Relaxed structures from a DFT study of N on O's site in amorphous InGaZnO4 (cooled at 270 K/ps)

They can include metastable forms and reference structures, such as a clean host or a free molecule. Learned potentials proposed many of the starting structures, and made any amorphous part.

A periodic cell (Ga24In24NO95Zn24, charge +1), relaxed in r2SCAN:
168
Lattice="12.9061 0 0 0 12.9061 0 0 0 12.9061" pbc="T T T"
O 3.526 9.94 0.001
Zn 2.724 2.972 0.147
O 2.575 7.138 0.062
Zn 5.536 2.664 0.245
O 4.225 4.07 0.194
O 2.045 12.26 0.207
In 4.228 12.106 0.253
O 4.138 1.361 0.625
Zn 6.734 7.448 0.602
Ga 10.674 10.38 0.729
O 9.982 4.194 0.804
O 6.229 12.15 0.755
O 11.412 12.034 0.852
O 7.347 2.648 0.99
O 12.069 6.055 1.045
In 1.199 5.852 1.081
Zn 10.413 2.288 1.23
O 8.933 10.526 1.304
In 7.917 4.608 1.417
O 11.544 8.96 1.457
O 4.952 7.13 1.563
In 3.182 8.434 1.642
Zn 0.793 2.14 1.714
O 1.502 9.973 1.73
O 1.754 3.967 1.853
O 9.508 0.755 2.083
O 8.116 7.483 2.222
O 11.966 1.737 2.332
Zn 7.728 1.288 2.376
Zn 10.96 5.213 2.364
O 3.995 12.091 2.427
Ga 4.111 1.197 2.518
Ga 8.264 9.306 2.465
Ga 11.18 0.001 2.567
In 1.87 11.943 2.625
O 1.528 7.346 2.742
O 2.155 1.159 2.793
O 6.54 9.96 2.8
Zn 6.067 11.867 2.775
In 0.083 8.904 2.964
O 6.541 5.133 3.117
O 4.226 2.973 3.161
O 9.127 4.966 3.239
Ga 5.083 6.322 3.22
O 12.693 11.788 3.161
O 5.917 0.878 3.26
Ga 2.76 4.069 3.451
O 3.772 8.749 3.656
Ga 7.865 6.49 3.808
Zn 5.934 3.418 3.884
O 12.117 4.816 3.882
O 3.522 5.72 3.942
O 11.615 7.609 3.932
O 9.385 9.738 3.91
O 7.755 2.491 4.016
Ga 5.527 9.104 4.058
O 6.175 7.391 4.33
Ga 9.029 3.662 4.644
O 7.503 12.173 4.601
O 10.564 12.474 4.55
O 1.738 3.324 4.747
Zn 1.943 1.38 4.823
Ga 10.224 8.378 4.842
O 2.045 12.126 4.759
In 2.468 7.578 4.878
Ga 9.153 11.322 4.894
Ga 12.326 6.258 4.963
O 0.839 9.176 5.006
In 12.538 3.161 5.071
O 9.019 7.052 5.111
Ga 6.813 1.149 5.159
O 10.5 2.749 5.185
In 12.732 12.218 5.181
O 5.393 10.256 5.496
O 0.125 1.251 5.787
O 5.816 2.802 5.759
O 1.068 6.308 5.823
Zn 10.084 1.041 5.889
O 8.36 4.62 6.08
In 3.554 12.054 6.116
O 5.459 0.068 6.157
O 10.977 9.241 6.29
Ga 6.734 11.453 6.265
O 8.133 1.18 6.52
O 11.315 6.234 6.508
O 8.479 10.659 6.501
Ga 12.803 9.582 6.555
O 2.759 1.122 6.692
Zn 4.394 2.059 6.71
Ga 9.494 5.939 6.738
O 3.323 7.981 6.882
Zn 6.601 4.129 6.984
O 12.836 11.37 7.027
O 0.224 3.728 7.094
Ga 1.256 5.225 7.321
O 5.748 5.801 7.276
In 4.839 9.389 7.327
O 10.261 12.838 7.502
O 8.832 7.37 7.721
O 3.214 10.761 7.721
O 2.941 4.964 7.917
In 9.574 9.403 7.901
O 6.137 10.894 7.948
In 1.173 1.859 7.985
Zn 7.047 6.905 8.03
Zn 12.013 7.085 8.125
Ga 8.724 0.654 8.201
O 0.364 8.765 8.151
Zn 2.236 9.054 8.424
O 4.455 2.598 8.546
O 10.028 4.894 8.468
In 4.204 6.551 8.453
Zn 11.82 3.961 8.648
In 11.962 12.56 8.691
O 12.133 1.886 8.756
O 7.074 3.595 8.849
O 5.615 8.161 8.766
O 0.315 5.759 8.881
Ga 8.877 3.662 9.186
O 1.31 0.088 9.302
O 7.292 0.164 9.262
O 9.395 1.938 9.338
O 10.867 8.082 9.256
O 10.92 10.75 9.271
Zn 2.992 12.015 9.293
Ga 3.42 3.849 9.363
In 5.912 1.695 9.602
Ga 6.101 11.658 9.595
O 1.842 3.015 9.705
O 2.815 7.645 9.748
O 8.409 9.561 9.653
Zn 9.493 6.813 9.83
O 4.649 12.803 9.947
O 7.535 6.548 9.988
In 12.369 9.388 10.154
O 4.506 5.093 10.273
O 2.355 10.337 10.291
Zn 11.026 1.888 10.474
In 1.33 6.463 10.64
In 6.768 8.494 10.597
Ga 9.648 10.468 10.632
O 11.634 3.793 10.821
In 6.666 4.806 10.775
O 11.797 0.074 10.883
O 8.742 4.058 11.045
O 6.018 10.524 11.001
N 1.065 10.635 11.032
Zn 0.604 3.405 11.193
Zn 3.643 8.839 11.223
In 0.896 0.129 11.439
O 6.38 2.637 11.365
O 0.087 7.853 11.444
O 10.158 6.391 11.637
O 5.113 7.676 11.645
O 8.916 11.819 11.589
Ga 10.334 4.601 11.896
O 10.789 9.64 11.884
Zn 8.197 2.31 12.021
O 1.477 4.933 11.988
O 9.997 1.804 12.256
Zn 10.38 12.843 12.335
O 1.101 2.006 12.542
In 4.344 5.989 12.528
O 7.635 8.773 12.511
In 11.379 7.605 12.731
In 7.405 10.831 12.675
O 6.756 5.54 12.846
Ga 1.693 10.429 12.819

A periodic cell (Ga24In24NO95Zn24, charge +1), relaxed in HSE06:
168
Lattice="12.9061 0 0 0 12.9061 0 0 0 12.9061" pbc="T T T"
O 3.51 9.928 0.027
O 2.589 7.134 0.087
Zn 5.545 2.677 0.235
Zn 2.754 2.936 0.162
O 4.227 4.076 0.151
O 2.061 12.265 0.192
In 4.212 12.1 0.292
O 4.159 1.359 0.641
Zn 6.751 7.432 0.614
Ga 10.668 10.358 0.729
O 9.983 4.201 0.786
O 11.388 12.015 0.85
O 6.204 12.098 0.757
O 7.356 2.657 0.989
In 1.214 5.842 1.06
O 12.094 6.066 1.056
Zn 10.408 2.284 1.199
O 8.929 10.488 1.295
In 7.925 4.605 1.413
O 11.574 8.956 1.444
O 4.954 7.124 1.563
Zn 0.801 2.134 1.707
In 3.185 8.428 1.654
O 1.772 3.969 1.835
O 1.498 9.993 1.755
O 9.511 0.762 2.089
O 8.114 7.484 2.23
O 11.964 1.741 2.278
Zn 7.736 1.307 2.389
Zn 10.972 5.204 2.358
O 3.983 12.096 2.444
Ga 11.184 0.016 2.543
Ga 4.117 1.196 2.53
Ga 8.257 9.303 2.483
O 1.54 7.344 2.737
In 1.869 11.944 2.664
O 2.163 1.154 2.795
O 6.54 9.949 2.825
Zn 6.056 11.853 2.782
In 0.096 8.87 2.956
O 6.544 5.124 3.107
O 4.223 2.969 3.17
O 9.123 4.953 3.225
Ga 5.087 6.312 3.213
O 12.697 11.854 3.165
O 5.921 0.87 3.264
Ga 2.759 4.069 3.445
O 3.783 8.724 3.661
Ga 7.868 6.478 3.805
Zn 5.932 3.416 3.895
O 12.102 4.816 3.899
O 3.525 5.716 3.931
O 11.62 7.617 3.938
O 9.38 9.735 3.922
O 7.751 2.486 4.029
Ga 5.536 9.077 4.074
O 6.181 7.368 4.324
Ga 9.027 3.661 4.642
O 7.498 12.165 4.62
O 10.551 12.466 4.559
O 1.716 3.334 4.722
Zn 1.92 1.395 4.825
Ga 10.222 8.373 4.845
O 2.037 12.134 4.783
In 2.469 7.579 4.879
Ga 9.148 11.315 4.908
Ga 12.327 6.263 4.963
O 0.832 9.169 4.999
In 12.527 3.176 5.094
O 9.027 7.042 5.098
Ga 6.801 1.14 5.164
O 10.495 2.752 5.186
In 12.705 12.244 5.178
O 5.425 10.21 5.514
O 0.11 1.264 5.762
O 5.816 2.794 5.766
O 1.073 6.308 5.813
Zn 10.066 1.038 5.881
O 5.428 0.05 6.14
O 8.36 4.628 6.067
In 3.516 12.085 6.157
O 10.973 9.231 6.294
Ga 6.728 11.439 6.262
O 8.12 1.165 6.521
O 11.316 6.241 6.5
Ga 12.794 9.595 6.543
O 8.481 10.653 6.513
O 2.741 1.146 6.704
Zn 4.398 2.055 6.727
Ga 9.5 5.933 6.74
O 3.328 7.994 6.879
Zn 6.604 4.139 6.982
O 12.81 11.382 7.008
O 0.243 3.724 7.098
Ga 1.262 5.227 7.311
O 5.753 5.811 7.287
In 4.835 9.405 7.337
O 10.253 12.852 7.516
O 8.838 7.365 7.712
O 3.215 10.766 7.731
O 2.943 4.985 7.918
In 9.573 9.395 7.899
O 6.133 10.91 7.949
In 1.186 1.864 8.019
Zn 7.05 6.921 8.044
Zn 12.005 7.101 8.114
O 0.355 8.79 8.144
Ga 8.719 0.67 8.203
O 10.036 4.868 8.434
In 4.212 6.559 8.45
Zn 2.231 9.028 8.401
O 4.463 2.602 8.556
Zn 11.818 3.951 8.634
O 12.147 1.869 8.746
In 11.947 12.564 8.688
O 5.606 8.173 8.76
O 7.077 3.61 8.853
O 0.312 5.772 8.855
Ga 8.877 3.675 9.18
O 1.322 0.091 9.321
O 7.289 0.19 9.268
O 9.399 1.956 9.323
O 10.874 8.098 9.257
O 10.923 10.752 9.282
Zn 2.993 11.997 9.324
Ga 3.433 3.866 9.352
In 5.909 1.704 9.614
Ga 6.106 11.679 9.59
O 1.856 3.037 9.696
O 2.803 7.634 9.735
O 8.43 9.507 9.66
Zn 9.472 6.886 9.869
O 4.656 12.814 9.937
O 7.526 6.566 10.002
In 12.374 9.401 10.155
O 4.524 5.099 10.255
O 2.332 10.333 10.325
Zn 11.022 1.891 10.467
In 1.308 6.462 10.6
In 6.737 8.504 10.599
Ga 9.652 10.434 10.633
O 11.641 3.785 10.822
In 6.667 4.817 10.767
O 11.807 0.081 10.874
O 8.745 4.074 11.034
O 6.049 10.537 10.983
N 1.066 10.628 11.052
Zn 0.621 3.409 11.201
Zn 3.598 8.813 11.245
In 0.894 0.117 11.435
O 6.384 2.652 11.355
O 0.097 7.857 11.421
O 10.191 6.398 11.639
O 5.089 7.669 11.627
O 8.92 11.779 11.59
Ga 10.339 4.607 11.88
O 10.793 9.62 11.887
Zn 8.199 2.33 12.014
O 1.456 4.969 11.964
O 9.985 1.785 12.241
Zn 10.381 12.826 12.313
O 1.123 1.995 12.525
In 4.349 5.998 12.537
O 7.599 8.771 12.502
In 11.418 7.6 12.726
In 7.404 10.819 12.671
O 6.77 5.53 12.844
Ga 1.69 10.44 12.843

A periodic cell (Ga24In24NO95Zn24, net moment 1 μB), relaxed in r2SCAN:
168
Lattice="12.9061 0 0 0 12.9061 0 0 0 12.9061" pbc="T T T"
O 2.147 12.338 0.059
Zn 2.802 3.089 0.16
O 2.509 7.248 0.189
Zn 5.555 3.091 0.367
Zn 6.409 7.384 0.398
O 4.228 1.616 0.588
Ga 10.646 10.406 0.748
O 6.292 12.169 0.673
O 10.049 4.217 0.836
O 11.32 12.087 0.861
O 12.104 6.085 1.01
O 7.354 2.787 1.112
In 1.233 5.963 1.178
Zn 10.451 2.317 1.298
O 8.902 10.467 1.325
In 8.007 4.75 1.506
O 11.582 9.02 1.455
O 1.566 10.043 1.637
Zn 0.808 2.209 1.663
O 5.025 7.404 1.732
In 3.247 8.534 1.667
O 1.798 4.034 1.808
O 9.523 0.838 2.185
O 4.018 12.22 2.203
Zn 10.983 5.261 2.341
O 8.204 7.497 2.332
Ga 4.175 1.264 2.444
Zn 7.705 1.323 2.393
O 12.024 1.759 2.423
In 1.915 12.036 2.436
Ga 11.168 0.004 2.612
Ga 8.236 9.302 2.555
Zn 5.962 11.855 2.613
O 2.199 1.245 2.69
O 1.515 7.458 2.829
In 0.116 9.061 2.968
O 6.553 10.037 2.953
O 4.308 3.056 3.08
O 12.704 11.734 3.092
O 6.567 5.21 3.195
O 5.938 0.83 3.256
O 9.191 4.996 3.292
Ga 5.116 6.418 3.255
Ga 2.825 4.124 3.408
O 3.74 8.894 3.748
O 12.198 4.834 3.777
Zn 5.96 3.488 3.949
O 3.537 5.784 3.922
Ga 7.85 6.561 3.894
O 11.657 7.668 3.912
O 7.745 2.507 4.039
O 9.401 9.782 3.98
Ga 5.507 9.164 4.195
O 6.173 7.457 4.445
O 1.758 3.353 4.647
Ga 9.047 3.652 4.638
O 2.085 12.188 4.563
O 10.602 12.445 4.595
Zn 1.995 1.413 4.73
In 12.548 3.082 4.846
Ga 10.266 8.397 4.848
O 7.552 12.228 4.82
Ga 12.352 6.263 4.88
In 2.456 7.658 4.894
O 0.839 9.287 5.028
Ga 9.159 11.329 5.019
In 12.84 12.153 5.12
Ga 6.859 1.151 5.199
O 10.526 2.741 5.154
O 9.036 7.1 5.166
O 0.147 1.21 5.679
O 5.331 10.265 5.674
O 5.803 2.783 5.77
O 1.065 6.334 5.787
Zn 10.1 1.049 5.901
In 3.635 12.074 5.877
O 8.371 4.613 6.061
O 5.482 0.112 6.182
O 11.307 6.158 6.405
O 11.036 9.177 6.35
Ga 6.683 11.417 6.401
O 2.762 1.142 6.578
O 8.165 1.391 6.576
Ga 12.867 9.62 6.613
O 8.429 10.592 6.598
Ga 9.495 5.923 6.706
Zn 4.479 1.928 6.791
O 0.212 3.635 6.898
Zn 6.688 4.012 7.01
O 3.265 7.879 6.976
O 12.783 11.409 7.032
Ga 1.284 5.092 7.147
O 5.824 5.706 7.15
O 2.915 10.842 7.282
O 10.166 12.817 7.505
In 4.534 9.536 7.633
O 2.98 4.739 7.685
O 8.854 7.322 7.749
In 1.137 1.793 7.829
Zn 7.036 6.901 7.913
Zn 11.972 7.114 7.949
In 9.584 9.355 7.912
O 5.917 11.037 8.098
Ga 8.671 0.722 8.22
O 0.382 8.732 8.191
In 4.243 6.369 8.279
Zn 11.772 3.885 8.393
O 10.022 4.849 8.442
O 0.162 5.622 8.625
O 12.114 1.896 8.688
O 4.418 2.301 8.661
O 5.602 8.079 8.686
Zn 2.202 8.418 8.672
In 11.863 12.589 8.69
O 7.067 3.54 8.902
Zn 2.294 11.406 9
O 1.197 0.006 9.242
Ga 3.407 3.708 9.21
Ga 8.864 3.658 9.238
O 10.897 8.034 9.224
O 7.243 0.19 9.27
O 10.9 10.744 9.287
O 9.419 1.939 9.383
O 1.778 2.987 9.584
O 8.417 9.537 9.647
O 3.199 9.821 9.65
In 5.954 1.736 9.845
Zn 9.538 6.717 9.781
O 2.703 6.908 9.806
Ga 6.049 11.724 9.779
O 7.564 6.463 9.913
O 4.569 4.928 10.062
In 12.33 9.374 10.156
Zn 11.05 1.981 10.498
In 0.833 6.22 10.472
In 6.847 8.372 10.505
Ga 9.619 10.469 10.638
O 4.906 12.893 10.718
O 11.753 0.156 10.878
O 11.726 3.838 10.882
In 6.665 4.851 10.879
O 5.999 10.352 10.982
O 8.807 4.086 11.071
N 0.806 10.742 11.149
Zn 0.688 3.365 11.172
Zn 4.21 9.251 11.195
In 0.87 0.164 11.413
O 0.051 7.824 11.402
O 6.439 2.779 11.512
O 10.24 6.401 11.599
O 5.121 7.563 11.588
O 8.857 11.789 11.603
In 3.676 6.051 11.79
Ga 10.392 4.619 11.929
O 1.577 4.979 11.922
O 10.744 9.641 11.901
Zn 8.227 2.433 12.193
O 10.015 1.845 12.322
Zn 10.308 12.871 12.306
O 1.149 2.04 12.538
O 7.58 8.671 12.484
Ga 1.846 10.469 12.712
In 7.381 10.713 12.706
In 11.37 7.651 12.757
In 4.366 12.463 12.804
O 4.184 4.368 12.902
O 6.933 5.544 12.879
O 3.642 10.037 12.868

A periodic cell (Ga24In24NO95Zn24, net moment 1 μB), relaxed in HSE06:
168
Lattice="12.9061 0 0 0 12.9061 0 0 0 12.9061" pbc="T T T"
Zn 2.805 3.084 0.16
O 2.508 7.202 0.199
Zn 5.562 3.12 0.352
Zn 6.388 7.365 0.38
O 4.245 1.637 0.602
Ga 10.632 10.378 0.748
O 6.259 12.129 0.652
O 10.048 4.221 0.82
O 11.294 12.058 0.855
O 12.12 6.088 1.022
O 7.356 2.801 1.11
In 1.237 5.937 1.174
Zn 10.44 2.309 1.266
O 8.889 10.433 1.317
O 11.604 9.012 1.445
In 8.012 4.753 1.502
Zn 0.814 2.194 1.653
O 5.019 7.387 1.733
In 3.243 8.501 1.664
O 1.561 10.071 1.681
O 1.806 4.028 1.808
O 9.52 0.833 2.179
O 4.005 12.236 2.205
O 12.012 1.755 2.346
Zn 10.992 5.242 2.341
O 8.206 7.499 2.341
Ga 4.179 1.265 2.45
Zn 7.71 1.34 2.4
In 1.925 12.034 2.483
Ga 11.174 0.019 2.578
Ga 8.222 9.299 2.569
Zn 5.936 11.843 2.593
O 2.2 1.237 2.69
O 1.525 7.445 2.818
In 0.128 9.02 2.961
O 6.545 10.033 2.968
O 4.298 3.042 3.108
O 12.708 11.813 3.098
O 5.946 0.822 3.248
O 6.569 5.206 3.195
O 9.185 4.979 3.278
Ga 5.117 6.411 3.256
Ga 2.821 4.12 3.413
O 3.746 8.861 3.746
O 12.182 4.839 3.807
O 3.54 5.775 3.918
Ga 7.85 6.557 3.889
O 11.658 7.676 3.922
Zn 5.958 3.483 3.957
O 9.386 9.776 3.993
O 7.745 2.503 4.051
Ga 5.506 9.148 4.203
O 6.177 7.446 4.439
O 1.738 3.359 4.639
Ga 9.048 3.652 4.638
O 2.074 12.202 4.588
O 10.586 12.44 4.606
Zn 1.973 1.426 4.737
O 7.548 12.222 4.843
In 12.544 3.121 4.912
Ga 12.353 6.277 4.89
In 2.459 7.658 4.898
Ga 10.261 8.396 4.852
O 0.833 9.264 5.021
Ga 9.155 11.322 5.031
O 10.527 2.74 5.144
In 12.803 12.194 5.118
Ga 6.855 1.144 5.2
O 9.047 7.082 5.153
O 0.14 1.235 5.681
O 5.35 10.235 5.687
O 5.809 2.776 5.778
O 1.071 6.335 5.786
Zn 10.084 1.046 5.894
In 3.618 12.098 5.889
O 8.391 4.609 6.068
O 5.461 0.104 6.161
O 11.314 6.173 6.412
O 11.033 9.172 6.354
Ga 6.68 11.406 6.397
O 2.75 1.154 6.597
O 8.161 1.373 6.575
Ga 12.861 9.63 6.601
O 8.434 10.59 6.611
Ga 9.505 5.926 6.708
Zn 4.484 1.919 6.801
O 0.225 3.651 6.932
Zn 6.689 4.025 7.004
O 3.275 7.888 6.977
O 12.769 11.418 7.007
Ga 1.287 5.114 7.165
O 5.824 5.715 7.168
O 2.934 10.836 7.261
O 10.172 12.83 7.521
In 4.547 9.544 7.632
O 2.982 4.767 7.696
O 8.856 7.326 7.733
In 1.143 1.796 7.85
Zn 7.037 6.917 7.92
In 9.582 9.349 7.912
Zn 11.977 7.13 7.957
O 5.907 11.064 8.095
Ga 8.676 0.729 8.22
O 0.381 8.763 8.192
In 4.248 6.387 8.28
Zn 11.788 3.891 8.438
O 10.032 4.858 8.446
O 0.178 5.649 8.64
O 12.134 1.882 8.686
O 4.443 2.32 8.664
O 5.602 8.093 8.684
Zn 2.208 8.437 8.657
In 11.859 12.588 8.694
O 7.076 3.555 8.901
Zn 2.329 11.428 8.965
Ga 3.422 3.722 9.201
Ga 8.868 3.675 9.231
O 10.891 8.048 9.222
O 7.252 0.205 9.276
O 10.903 10.743 9.298
O 1.192 12.887 9.263
O 9.426 1.962 9.356
O 1.8 2.986 9.568
O 8.422 9.517 9.645
O 3.201 9.839 9.639
In 5.97 1.75 9.838
Zn 9.54 6.731 9.792
O 2.716 6.927 9.8
Ga 6.057 11.737 9.777
O 7.566 6.478 9.92
O 4.573 4.939 10.06
In 12.322 9.375 10.158
Zn 11.031 1.971 10.498
In 0.867 6.24 10.473
In 6.834 8.38 10.501
Ga 9.621 10.441 10.64
O 4.928 0.011 10.713
O 11.75 0.162 10.872
O 11.725 3.819 10.875
In 6.671 4.863 10.864
O 5.994 10.359 10.968
O 8.811 4.097 11.062
Zn 0.698 3.352 11.16
Zn 4.199 9.25 11.191
N 0.729 10.732 11.244
In 0.855 0.134 11.417
O 0.048 7.822 11.382
O 6.436 2.801 11.493
O 10.269 6.397 11.601
O 5.116 7.551 11.569
O 8.854 11.753 11.605
In 3.681 6.048 11.787
Ga 10.396 4.617 11.917
O 1.57 4.972 11.897
O 10.732 9.611 11.906
Zn 8.218 2.456 12.191
O 9.988 1.825 12.305
Zn 10.3 12.855 12.296
O 1.161 2.018 12.517
O 7.546 8.67 12.473
In 7.374 10.698 12.698
In 11.398 7.64 12.755
Ga 1.851 10.469 12.752
In 4.376 12.527 12.783
O 4.175 4.373 12.888
O 6.934 5.525 12.874
O 3.602 9.936 12.892
O 2.217 12.328 12.899

A periodic cell (Ga24In24NO95Zn24, charge -1), relaxed in r2SCAN:
168
Lattice="12.9061 0 0 0 12.9061 0 0 0 12.9061" pbc="T T T"
Zn 2.798 3.047 0.141
O 2.15 12.328 0.085
O 2.53 7.238 0.178
Zn 5.547 3.097 0.366
Zn 6.394 7.373 0.38
O 4.237 1.605 0.593
O 6.294 12.154 0.688
Ga 10.637 10.423 0.756
O 10.046 4.238 0.85
O 11.288 12.111 0.863
O 12.106 6.112 1.017
O 7.342 2.796 1.121
In 1.238 5.955 1.152
Zn 10.451 2.333 1.305
O 8.89 10.465 1.338
In 8.005 4.755 1.52
O 11.557 9.029 1.472
Zn 0.812 2.185 1.642
In 3.244 8.545 1.648
O 1.555 10.026 1.58
O 5.027 7.413 1.729
O 1.802 4.024 1.787
O 9.519 0.868 2.209
O 4.026 12.211 2.214
Zn 10.982 5.29 2.346
O 8.214 7.497 2.349
Ga 4.173 1.253 2.448
Zn 7.696 1.331 2.398
O 12.026 1.772 2.429
In 1.92 12.01 2.412
Ga 11.159 0.017 2.614
Ga 8.232 9.301 2.573
Zn 5.961 11.849 2.627
O 2.199 1.228 2.679
O 1.522 7.446 2.816
In 0.128 9.047 2.946
O 6.554 10.036 2.988
O 4.315 3.054 3.064
O 12.703 11.742 3.073
O 6.564 5.217 3.202
O 5.94 0.83 3.265
O 9.19 5.002 3.303
Ga 5.115 6.432 3.252
Ga 2.827 4.121 3.384
O 3.742 8.884 3.738
O 12.192 4.837 3.776
O 3.543 5.775 3.913
Ga 7.848 6.563 3.909
O 11.66 7.662 3.909
O 7.738 2.514 4.046
Zn 5.955 3.492 3.951
O 9.402 9.782 3.994
Ga 5.494 9.17 4.226
O 6.17 7.46 4.451
O 1.759 3.343 4.613
Ga 9.047 3.652 4.641
O 2.092 12.179 4.566
O 10.588 12.448 4.588
Zn 1.991 1.403 4.714
In 12.553 3.074 4.819
O 7.534 12.222 4.834
Ga 12.359 6.261 4.884
In 2.464 7.656 4.891
Ga 10.275 8.396 4.853
O 0.852 9.279 5.01
Ga 9.15 11.331 5.031
In 12.842 12.15 5.099
Ga 6.838 1.143 5.202
O 10.528 2.747 5.157
O 9.037 7.104 5.179
O 0.136 1.207 5.656
O 5.306 10.252 5.711
O 5.798 2.782 5.769
O 1.075 6.332 5.778
Zn 10.101 1.053 5.899
In 3.552 12.086 6.003
O 8.382 4.616 6.064
O 5.449 0.105 6.189
O 11.32 6.158 6.412
O 11.06 9.15 6.356
Ga 6.66 11.411 6.41
O 2.747 1.179 6.569
O 8.155 1.394 6.573
Ga 12.899 9.62 6.607
O 8.431 10.595 6.609
Ga 9.509 5.923 6.715
Zn 4.476 1.929 6.796
O 0.232 3.64 6.865
Zn 6.703 3.998 7.008
O 3.279 7.871 6.965
O 12.734 11.402 6.996
Ga 1.295 5.096 7.147
O 5.858 5.7 7.127
O 2.842 10.866 7.418
O 10.163 12.838 7.507
O 3.002 4.739 7.651
In 4.51 9.552 7.694
In 1.125 1.795 7.849
O 8.896 7.332 7.762
Zn 7.073 6.898 7.893
Zn 11.98 7.153 7.95
In 9.622 9.377 7.923
O 5.927 11.042 8.113
Ga 8.666 0.738 8.223
In 4.272 6.371 8.247
O 0.41 8.73 8.178
Zn 11.76 3.899 8.321
O 10.021 4.848 8.432
O 0.147 5.622 8.605
O 12.077 1.956 8.665
O 4.414 2.297 8.667
O 5.655 8.057 8.652
Zn 2.208 8.364 8.695
In 11.868 12.612 8.682
O 7.068 3.542 8.903
O 1.129 0.039 9.187
Ga 3.412 3.723 9.191
Ga 8.863 3.674 9.248
Zn 2.144 11.214 9.243
O 7.241 0.199 9.272
O 10.942 8.073 9.257
O 10.901 10.766 9.288
O 9.398 1.948 9.402
O 1.773 3.034 9.571
O 3.381 9.656 9.598
O 8.439 9.525 9.652
O 2.671 6.816 9.793
Zn 9.561 6.765 9.789
Ga 6.05 11.728 9.791
In 5.951 1.741 9.854
O 7.594 6.458 9.911
O 4.593 4.93 10.031
In 12.396 9.463 10.202
Zn 11.053 2.021 10.485
In 0.771 6.206 10.473
In 6.854 8.368 10.485
Ga 9.631 10.474 10.641
O 4.926 12.897 10.745
O 11.703 0.194 10.863
O 11.733 3.86 10.922
In 6.663 4.868 10.88
O 6.025 10.349 10.986
N 0.986 10.788 10.978
O 8.809 4.103 11.079
Zn 0.691 3.344 11.176
Zn 4.243 9.217 11.231
In 0.82 0.081 11.401
O 0.069 7.848 11.414
O 6.441 2.793 11.513
O 10.249 6.417 11.605
O 5.146 7.51 11.575
O 8.85 11.785 11.607
In 3.646 6.036 11.745
Ga 10.39 4.635 11.944
O 1.539 4.985 11.929
O 10.744 9.657 11.915
Zn 8.222 2.45 12.198
O 10.005 1.867 12.338
Zn 10.291 12.893 12.289
O 1.143 2.005 12.524
O 7.576 8.657 12.479
Ga 1.857 10.47 12.61
In 7.38 10.701 12.708
O 4.161 4.342 12.848
In 11.377 7.677 12.754
In 4.361 12.441 12.818
O 6.926 5.53 12.891
O 3.671 10.041 12.874
